Relaxed structures: Pmmn TaNi3(010) on Fm-3m Cu(110)

3 cells of TaNi3(010) on 6 of Cu(110), with [001] along [1-1-2]; the film is strained by −1.8% and −2.7% in the plane and +2.1% along its normal. The learned potential PET-MAD placed the film on the substrate, for up to three pairs of terminations. DFT then relaxed up to 6 Å on each side of the interface, with the rest of the substrate held and the rest of the film rigid, and the same atoms of each slab alone.

The interface (60 Cu, 45 Ni and 15 Ta atoms), relaxed in r2SCAN+rVV10:
120
Lattice="2.5239 3.5694 0 -10.0957 7.1388 0 0 0 38.4" pbc="T T F"
Cu -1.258 1.783 6.945
Cu -6.306 5.352 6.945
Cu -3.782 5.352 6.945
Cu -1.258 5.352 6.945
Cu -8.83 8.921 6.945
Cu -6.306 8.921 6.945
Cu -5.044 3.568 8.081
Cu -2.52 3.568 8.081
Cu 0.004 3.568 8.081
Cu -10.092 7.137 8.081
Cu -7.568 7.137 8.081
Cu -5.044 7.137 8.081
Cu -1.257 1.785 9.378
Cu -6.305 5.354 9.378
Cu -3.781 5.354 9.378
Cu -1.257 5.354 9.378
Cu -8.829 8.924 9.378
Cu -6.305 8.924 9.378
Cu 0.001 0 10.613
Cu -5.046 3.569 10.613
Cu -2.523 3.569 10.613
Cu 0.001 3.569 10.613
Cu -7.57 7.139 10.613
Cu -5.046 7.139 10.613
Cu -1.262 1.785 11.851
Cu 1.262 1.785 11.851
Cu -6.31 5.354 11.851
Cu -3.786 5.354 11.851
Cu -1.262 5.354 11.851
Cu -6.31 8.924 11.851
Cu -2.542 7.105 13.03
Cu -2.586 3.461 13.143
Cu 0.089 3.628 13.066
Cu -5.06 7.17 13.06
Cu -10.057 7.141 13.228
Cu -7.564 7.185 13.165
Cu -3.809 5.309 14.223
Cu -1.068 1.986 14.316
Cu -6.275 5.376 14.304
Cu -1.373 5.104 14.401
Cu -6.228 8.952 14.46
Cu -8.726 8.912 14.586
Cu -2.443 7.04 15.395
Cu 0.383 3.87 15.498
Cu -4.905 7.125 15.485
Cu -7.336 7.12 15.766
Cu -9.813 7.045 15.923
Cu -2.685 2.804 16.05
Cu -3.454 5.083 16.542
Cu -0.492 2.085 16.698
Cu -5.962 5.24 16.736
Cu -5.832 8.851 17.139
Cu -8.272 8.761 17.313
Cu -1.285 4.37 17.373
Cu -2.045 6.748 17.738
Cu 1.042 3.882 17.83
Cu -4.504 6.854 17.818
Cu -6.81 7.004 18.519
Cu -9.311 6.983 18.612
Cu -2.436 2.456 18.664
Ni -3.221 4.856 18.931
Ni -0.042 2.183 19.036
Ni -5.7 4.887 19.086
Ni -5.424 8.917 19.984
Ta -7.954 8.789 20.134
Ni 1.364 4.062 20.196
Ta -1.126 4.178 20.183
Ni -1.886 6.619 20.176
Ta -4.448 6.619 20.338
Ni -2.374 2.346 21.43
Ni -9.181 7.026 21.401
Ni -6.687 7.038 21.404
Ni 0.073 2.253 21.502
Ni -3.227 4.707 21.488
Ni -5.732 4.764 21.558
Ni -1.187 4.042 22.747
Ta 1.332 4.024 22.747
Ta -1.986 6.455 22.743
Ni -7.955 8.743 22.718
Ta -5.416 8.804 22.671
Ni -4.531 6.443 22.803
Ni -2.39 2.321 24.039
Ni 0.096 2.274 24.036
Ni -3.255 4.676 24.039
Ni -6.643 7.04 24.004
Ni -9.137 7.056 24.028
Ni -5.774 4.714 24.058
Ta -1.126 4.122 25.322
Ni 1.415 4.146 25.323
Ta -4.491 6.502 25.322
Ni -1.951 6.526 25.323
Ta -7.856 8.882 25.322
Ni -5.316 8.905 25.323
Ni -2.4 2.319 26.594
Ni 0.097 2.283 26.614
Ni -5.765 4.699 26.594
Ni -3.269 4.663 26.614
Ni -6.634 7.042 26.614
Ni -9.13 7.078 26.594
Ni -1.19 4.033 27.895
Ta 1.343 4.046 27.909
Ni -4.555 6.413 27.895
Ta -2.022 6.425 27.909
Ni -7.921 8.792 27.895
Ta -5.387 8.805 27.909
Ni 0.077 2.254 29.124
Ni -3.288 4.633 29.124
Ni -6.653 7.013 29.124
Ni -2.394 2.327 29.189
Ni -5.759 4.707 29.189
Ni -9.125 7.087 29.189
Ta -1.107 4.147 30.4
Ta -4.472 6.527 30.4
Ta -7.837 8.906 30.4
Ni 1.39 4.111 30.507
Ni -1.975 6.49 30.507
Ni -5.341 8.87 30.507
Ni 0.074 2.248 31.509
Ni -3.291 4.628 31.509
Ni -6.656 7.007 31.509

The strained slab of Pmmn TaNi3(010) alone (45 Ni and 15 Ta atoms), relaxed in r2SCAN+rVV10:
60
Lattice="2.5239 3.5694 0 -10.0957 7.1388 0 0 0 25.6" pbc="T T F"
Ni -5.763 4.632 6.557
Ni -3.333 4.736 6.591
Ni 0.085 2.218 6.662
Ni 1.376 4.084 7.638
Ni -1.94 6.493 7.631
Ni -5.292 8.946 7.661
Ta -1.107 4.155 7.758
Ta -4.533 6.511 7.774
Ta -7.81 8.915 7.793
Ni -2.395 2.332 8.95
Ni 0.074 2.24 9.029
Ni -3.279 4.638 9.027
Ni -5.775 4.682 9.032
Ni -6.659 7.037 8.997
Ni -9.126 7.091 8.958
Ta 1.331 4.033 10.249
Ta -5.4 8.805 10.23
Ni -1.189 4.014 10.262
Ni -4.569 6.405 10.277
Ta -2.02 6.405 10.255
Ni -7.931 8.785 10.266
Ni -2.404 2.312 11.568
Ni 0.09 2.272 11.554
Ni -5.773 4.692 11.563
Ni -3.272 4.651 11.554
Ni -6.641 7.037 11.557
Ni -9.137 7.072 11.567
Ta -1.131 4.115 12.845
Ni 1.409 4.139 12.846
Ta -4.496 6.495 12.845
Ni -1.956 6.518 12.846
Ta -7.861 8.874 12.845
Ni -5.321 8.898 12.846
Ni -2.405 2.312 14.117
Ni 0.091 2.276 14.137
Ni -5.77 4.692 14.117
Ni -3.274 4.655 14.137
Ni -6.639 7.035 14.137
Ni -9.136 7.071 14.117
Ni -1.196 4.026 15.418
Ta 1.338 4.039 15.432
Ni -4.561 6.406 15.418
Ta -2.028 6.418 15.432
Ni -7.926 8.785 15.418
Ta -5.393 8.798 15.432
Ni 0.072 2.247 16.648
Ni -3.293 4.626 16.648
Ni -6.658 7.006 16.648
Ni -2.4 2.32 16.712
Ni -5.765 4.7 16.712
Ni -9.13 7.079 16.712
Ta -1.112 4.14 17.924
Ta -4.477 6.52 17.924
Ta -7.843 8.899 17.924
Ni 1.384 4.104 18.03
Ni -1.981 6.483 18.03
Ni -5.346 8.863 18.03
Ni 0.069 2.241 19.032
Ni -3.297 4.62 19.032
Ni -6.662 7 19.032

The interface (60 Cu, 45 Ni and 15 Ta atoms), relaxed in r2SCAN+rVV10:
120
Lattice="2.5239 3.5694 0 -10.0957 7.1388 0 0 0 38.4" pbc="T T F"
Cu -1.258 1.783 7.155
Cu -6.306 5.352 7.155
Cu -3.782 5.352 7.155
Cu -1.258 5.352 7.155
Cu -8.83 8.921 7.155
Cu -6.306 8.921 7.155
Cu -5.044 3.568 8.29
Cu -2.52 3.568 8.29
Cu 0.004 3.568 8.29
Cu -10.092 7.137 8.29
Cu -7.568 7.137 8.29
Cu -5.044 7.137 8.29
Cu -1.257 1.785 9.587
Cu -6.305 5.354 9.587
Cu -3.781 5.354 9.587
Cu -1.257 5.354 9.587
Cu -8.829 8.924 9.587
Cu -6.305 8.924 9.587
Cu 0.001 0 10.822
Cu -5.046 3.569 10.822
Cu -2.523 3.569 10.822
Cu 0.001 3.569 10.822
Cu -7.57 7.139 10.822
Cu -5.046 7.139 10.822
Cu -1.262 1.785 12.061
Cu 1.262 1.785 12.061
Cu -6.31 5.354 12.061
Cu -3.786 5.354 12.061
Cu -1.262 5.354 12.061
Cu -6.31 8.924 12.061
Cu -2.544 3.528 13.309
Cu 0.031 3.607 13.318
Cu -5.078 7.112 13.264
Cu -2.547 7.066 13.308
Cu -7.576 7.193 13.319
Cu 0.03 0.063 13.384
Cu -6.363 5.277 14.418
Cu -1.209 1.903 14.611
Cu -3.854 5.216 14.573
Cu -1.328 5.264 14.585
Cu 1.309 1.935 14.662
Cu -6.288 9.01 14.68
Cu -5.147 6.948 15.668
Cu -2.709 3.45 15.85
Cu -2.683 6.96 15.816
Cu -7.568 7.27 15.755
Cu 0.117 3.763 15.86
Cu 0.076 0.252 16
Cu -6.63 5.197 16.709
Cu -1.592 5.16 17.14
Cu -1.11 2.189 17.172
Cu -4.188 5.152 17.196
Cu -8.426 9.115 17.311
Cu -8.532 6.319 17.741
Cu -6.18 7.545 17.772
Cu 0.209 4.033 18.326
Cu -2.961 3.319 18.418
Cu -3.021 6.876 18.357
Cu 0.107 0.714 18.653
Cu -6.523 5.447 18.931
Ni -1.058 2.531 19.742
Ni -1.727 5.047 19.655
Ni 1.51 2.5 19.774
Ni -4.232 4.985 19.758
Ni -7.702 7.403 19.779
Ni -5.18 7.244 19.928
Ni -2.961 3.292 20.997
Ta 0.286 4.343 21.025
Ta -6.385 9.178 20.997
Ni 0.322 0.864 21.056
Ta -2.977 6.795 21.062
Ni -6.363 5.612 21.195
Ni -0.95 2.579 22.328
Ni 1.567 2.57 22.343
Ni -1.78 4.96 22.338
Ni -7.668 7.386 22.324
Ni -4.264 5.005 22.352
Ni -5.153 7.35 22.4
Ta 0.292 0.767 23.62
Ta -3.059 3.151 23.603
Ni 0.27 4.299 23.61
Ni -3.067 6.707 23.631
Ni -6.447 9.087 23.608
Ta -6.43 5.538 23.671
Ni -0.927 2.608 24.916
Ni 1.576 2.581 24.906
Ni -4.271 4.992 24.922
Ni -1.779 4.96 24.903
Ni -5.148 7.343 24.929
Ni -7.656 7.386 24.916
Ni 0.373 0.873 26.203
Ni -2.992 3.253 26.203
Ta 0.357 4.419 26.202
Ni -6.357 5.632 26.203
Ta -3.008 6.799 26.202
Ta -6.374 9.178 26.202
Ni -0.916 2.619 27.474
Ni 1.58 2.581 27.493
Ni -4.281 4.999 27.474
Ni -1.786 4.96 27.493
Ni -5.151 7.34 27.493
Ni -7.647 7.378 27.474
Ta 0.299 0.775 28.795
Ta -3.066 3.154 28.795
Ni 0.289 4.328 28.786
Ta -6.431 5.534 28.795
Ni -3.076 6.707 28.786
Ni -6.441 9.087 28.786
Ni -0.913 2.626 30.081
Ni 1.565 2.562 30.076
Ni -1.801 4.941 30.076
Ni -4.278 5.006 30.081
Ni -5.166 7.321 30.076
Ni -7.643 7.385 30.081
Ta 0.376 4.449 31.218
Ta -2.989 6.829 31.218
Ta -6.354 9.208 31.218
Ni 0.348 0.841 31.307
Ni -3.017 3.221 31.307
Ni -6.382 5.6 31.307

The strained slab of Pmmn TaNi3(010) alone (45 Ni and 15 Ta atoms), relaxed in r2SCAN+rVV10:
60
Lattice="2.5239 3.5694 0 -10.0957 7.1388 0 0 0 25.6" pbc="T T F"
Ni -0.92 2.621 7.055
Ni 1.596 2.61 7.085
Ni -4.285 5.001 7.055
Ni -1.769 4.989 7.085
Ni -7.65 7.38 7.055
Ni -5.134 7.369 7.085
Ni 0.38 0.889 8.176
Ni -2.985 3.269 8.176
Ni -6.351 5.649 8.176
Ta 0.352 4.419 8.295
Ta -3.013 6.799 8.295
Ta -6.378 9.178 8.295
Ni -0.922 2.617 9.568
Ni 1.571 2.574 9.592
Ni -4.287 4.997 9.568
Ni -1.794 4.953 9.592
Ni -5.159 7.333 9.592
Ni -7.652 7.377 9.568
Ta 0.296 0.77 10.828
Ta -3.069 3.15 10.828
Ni 0.284 4.322 10.839
Ta -6.434 5.53 10.829
Ni -3.082 6.702 10.839
Ni -6.447 9.081 10.839
Ni -0.925 2.613 12.13
Ni 1.574 2.578 12.123
Ni -4.29 4.993 12.13
Ni -1.791 4.957 12.123
Ni -5.157 7.337 12.123
Ni -7.655 7.373 12.13
Ni 0.366 0.87 13.412
Ni -2.999 3.249 13.412
Ta 0.35 4.416 13.412
Ni -6.364 5.629 13.412
Ta -3.015 6.796 13.412
Ta -6.381 9.175 13.412
Ni -0.923 2.616 14.683
Ni 1.573 2.578 14.703
Ni -4.288 4.995 14.683
Ni -1.792 4.957 14.703
Ni -5.158 7.337 14.703
Ni -7.653 7.375 14.683
Ta 0.292 0.772 16.005
Ta -3.073 3.151 16.005
Ni 0.282 4.325 15.995
Ta -6.438 5.531 16.005
Ni -3.083 6.704 15.995
Ni -6.448 9.084 15.995
Ni -0.92 2.623 17.29
Ni 1.558 2.559 17.286
Ni -1.808 4.938 17.286
Ni -4.285 5.003 17.29
Ni -5.173 7.318 17.286
Ni -7.65 7.382 17.29
Ta 0.369 4.446 18.427
Ta -2.996 6.826 18.427
Ta -6.361 9.205 18.427
Ni 0.342 0.838 18.516
Ni -3.024 3.218 18.516
Ni -6.389 5.597 18.516

The interface (60 Cu, 45 Ni and 15 Ta atoms), relaxed in r2SCAN+rVV10:
120
Lattice="2.5239 3.5694 0 -10.0957 7.1388 0 0 0 38.4" pbc="T T F"
Cu -1.258 1.783 7.117
Cu -6.306 5.352 7.117
Cu -3.782 5.352 7.117
Cu -1.258 5.352 7.117
Cu -8.83 8.921 7.117
Cu -6.306 8.921 7.117
Cu -5.044 3.568 8.252
Cu -2.52 3.568 8.252
Cu 0.004 3.568 8.252
Cu -10.092 7.137 8.252
Cu -7.568 7.137 8.252
Cu -5.044 7.137 8.252
Cu -1.257 1.785 9.55
Cu -6.305 5.354 9.55
Cu -3.781 5.354 9.55
Cu -1.257 5.354 9.55
Cu -8.829 8.924 9.55
Cu -6.305 8.924 9.55
Cu 0.001 0 10.785
Cu -5.046 3.569 10.785
Cu -2.523 3.569 10.785
Cu 0.001 3.569 10.785
Cu -7.57 7.139 10.785
Cu -5.046 7.139 10.785
Cu -1.262 1.785 12.023
Cu 1.262 1.785 12.023
Cu -6.31 5.354 12.023
Cu -3.786 5.354 12.023
Cu -1.262 5.354 12.023
Cu -6.31 8.924 12.023
Cu -5.09 7.095 13.227
Cu -2.528 3.569 13.267
Cu 0.037 3.618 13.259
Cu -7.593 7.14 13.279
Cu -2.538 7.095 13.279
Cu 0.036 0.058 13.357
Cu -6.403 5.234 14.434
Cu -1.213 1.935 14.533
Cu -3.818 5.273 14.513
Cu -1.271 5.348 14.534
Cu 1.327 1.916 14.57
Cu -6.352 8.889 14.648
Cu -5.171 6.885 15.633
Cu 0.16 3.744 15.732
Cu -7.686 7.099 15.711
Cu -2.605 3.599 15.806
Cu -2.618 7.048 15.819
Cu 0.096 0.393 15.968
Cu -6.731 5.105 16.8
Cu -1.093 2.219 17.075
Cu -3.99 5.299 17.145
Cu -1.303 5.294 17.081
Cu -8.118 9.189 17.115
Cu -6.344 7.559 17.563
Cu 0.477 3.901 18.13
Cu -2.642 3.524 18.366
Cu -8.404 6.072 18.44
Cu -2.636 6.965 18.398
Cu 0.42 0.96 18.5
Cu -5.878 5.659 18.812
Ni -0.741 2.655 19.765
Ni -3.795 5.173 19.799
Ni -7.283 7.635 19.794
Ta -1.264 5.179 19.857
Ta 1.869 2.722 19.961
Ta -4.775 7.561 19.995
Ni 0.668 0.99 21.145
Ni -2.618 3.427 21.13
Ni -2.566 7.022 21.098
Ni -5.982 9.433 21.137
Ni 0.736 4.61 21.205
Ni -5.994 5.797 21.228
Ta -0.522 2.857 22.407
Ta -3.834 5.273 22.386
Ni -1.302 5.297 22.423
Ta -7.229 7.653 22.402
Ni 2.011 2.874 22.462
Ni -4.687 7.662 22.462
Ni 0.716 1.031 23.731
Ni -2.635 3.435 23.726
Ni 0.739 4.639 23.731
Ni -5.994 5.807 23.739
Ni -2.597 7.037 23.699
Ni -5.976 9.413 23.711
Ni -0.57 2.787 25.007
Ta 1.97 2.798 25.011
Ni -3.924 5.169 25.003
Ta -1.391 5.192 25
Ni -7.293 7.545 25.006
Ta -4.752 7.569 25.011
Ni 0.729 1.043 26.288
Ni -2.636 3.423 26.288
Ni 0.753 4.649 26.299
Ni -6.002 5.802 26.288
Ni -2.612 7.029 26.299
Ni -5.977 9.408 26.299
Ta -0.497 2.882 27.593
Ni 2.045 2.908 27.57
Ta -3.862 5.261 27.593
Ni -1.32 5.287 27.57
Ta -7.228 7.641 27.593
Ni -4.686 7.667 27.57
Ni 0.735 1.054 28.838
Ni -2.63 3.434 28.838
Ni 0.753 4.647 28.82
Ni -5.995 5.814 28.838
Ni -2.612 7.027 28.82
Ni -5.978 9.406 28.82
Ta 1.987 2.824 30.123
Ta -1.378 5.204 30.123
Ta -4.744 7.583 30.123
Ni -0.581 2.766 30.205
Ni -3.946 5.146 30.205
Ni -7.311 7.525 30.205
Ni 0.725 1.047 31.34
Ni -2.641 3.426 31.34
Ni 0.721 4.607 31.334
Ni -6.006 5.806 31.34
Ni -2.644 6.986 31.334
Ni -6.009 9.366 31.334

The strained slab of Pmmn TaNi3(010) alone (45 Ni and 15 Ta atoms), relaxed in r2SCAN+rVV10:
60
Lattice="2.5239 3.5694 0 -10.0957 7.1388 0 0 0 25.6" pbc="T T F"
Ni -0.544 2.815 7.035
Ni -3.909 5.195 7.035
Ni -7.274 7.574 7.035
Ta 1.942 2.761 7.191
Ta -1.423 5.141 7.191
Ta -4.788 7.52 7.191
Ni 0.719 1.031 8.322
Ni -2.647 3.411 8.322
Ni 0.771 4.674 8.298
Ni -6.012 5.79 8.322
Ni -2.594 7.054 8.298
Ni -5.96 9.434 8.298
Ta -0.487 2.895 9.565
Ni 2.047 2.91 9.606
Ta -3.852 5.275 9.565
Ni -1.318 5.289 9.606
Ta -7.218 7.654 9.565
Ni -4.683 7.669 9.606
Ni 0.73 1.048 10.911
Ni -2.635 3.427 10.911
Ni 0.761 4.661 10.892
Ni -6 5.807 10.911
Ni -2.604 7.041 10.892
Ni -5.969 9.42 10.892
Ni -0.556 2.797 12.178
Ta 1.979 2.813 12.187
Ni -3.922 5.177 12.178
Ta -1.386 5.193 12.187
Ni -7.287 7.556 12.178
Ta -4.752 7.572 12.187
Ni 0.733 1.049 13.464
Ni -2.632 3.429 13.464
Ni 0.757 4.655 13.475
Ni -5.998 5.809 13.464
Ni -2.608 7.035 13.475
Ni -5.973 9.415 13.475
Ni 2.049 2.914 14.746
Ni -1.316 5.293 14.746
Ni -4.682 7.673 14.746
Ta -0.493 2.888 14.769
Ta -3.858 5.267 14.769
Ta -7.224 7.647 14.769
Ni 0.739 1.061 16.014
Ni -2.626 3.44 16.014
Ni 0.757 4.653 15.997
Ni -5.991 5.82 16.014
Ni -2.609 7.033 15.997
Ni -5.974 9.412 15.997
Ta 1.991 2.83 17.299
Ta -1.375 5.21 17.299
Ta -4.74 7.589 17.299
Ni -0.577 2.772 17.381
Ni -3.942 5.152 17.381
Ni -7.308 7.532 17.381
Ni 0.729 1.053 18.517
Ni -2.637 3.433 18.517
Ni 0.725 4.613 18.51
Ni -6.002 5.812 18.517
Ni -2.64 6.993 18.51
Ni -6.005 9.372 18.51
